Relaxed point defects in GdTlSe2 (P63/mmc)

Each is one defect in a periodic cell, named by the atoms that it adds and removes. Nearby atoms may have rearranged, and its site needn't be the most stable one. Unless it was free, the lattice is the bulk crystal's, which may come from another functional.

One Se vacancy (Gd16Se31Tl16), relaxed in r2SCAN:
63
Lattice="8.4076 -7.2812 0 -8.4076 -7.2812 0 0 -14.5625 -15.5454" pbc="T T T"
Gd -4.219 -21.825 -15.517
Gd 0 -21.844 -15.525
Gd 4.219 -21.825 -15.517
Gd -2.094 -18.224 -15.502
Gd 2.094 -18.224 -15.502
Se -2.104 -23.075 -13.946
Se 2.104 -23.075 -13.946
Se -4.237 -19.404 -13.935
Se 0 -19.431 -13.918
Se 4.237 -19.404 -13.935
Se -2.086 -15.767 -13.937
Se 2.086 -15.767 -13.937
Tl 0 -24.54 -12.019
Tl -1.877 -13.233 -11.973
Tl 1.877 -13.233 -11.973
Tl -2.126 -20.675 -11.588
Tl 2.126 -20.675 -11.588
Tl -4.195 -16.962 -11.554
Tl 0 -16.983 -11.578
Tl 4.195 -16.962 -11.554
Se -6.305 -15.779 -9.35
Se 6.305 -15.779 -9.35
Se -4.2 -19.41 -9.347
Se 0 -19.418 -9.347
Se 4.2 -19.41 -9.347
Se -2.096 -15.781 -9.347
Se 2.096 -15.781 -9.347
Se 0 -12.135 -9.316
Gd -2.107 -18.2 -7.756
Gd 2.107 -18.2 -7.756
Gd -4.202 -14.56 -7.776
Gd 0 -14.554 -7.773
Gd 4.202 -14.56 -7.776
Gd -2.098 -10.925 -7.776
Gd 2.098 -10.925 -7.776
Gd 0 -7.29 -7.771
Se -6.307 -13.355 -6.152
Se 6.307 -13.355 -6.152
Se -2.105 -13.347 -6.152
Se 2.105 -13.347 -6.152
Se 0 -9.704 -6.153
Se 0 -16.987 -6.141
Se -4.204 -9.701 -6.145
Se 4.204 -9.701 -6.145
Tl -2.097 -15.764 -3.943
Tl 2.097 -15.764 -3.943
Tl -4.206 -12.141 -3.909
Tl 0 -12.131 -3.915
Tl 4.206 -12.141 -3.909
Tl -2.094 -8.486 -3.917
Tl 2.094 -8.486 -3.917
Tl 0 -4.867 -3.894
Se -4.222 -9.697 -1.578
Se 0 -9.735 -1.554
Se 4.222 -9.697 -1.578
Se -2.109 -6.065 -1.568
Se 2.109 -6.065 -1.568
Se 0 -2.444 -1.572
Se -2.068 -13.328 -1.539
Se 2.068 -13.328 -1.539
Gd -2.174 -10.87 -0.058
Gd 2.174 -10.87 -0.058
Gd 0 -0.086 -0.043
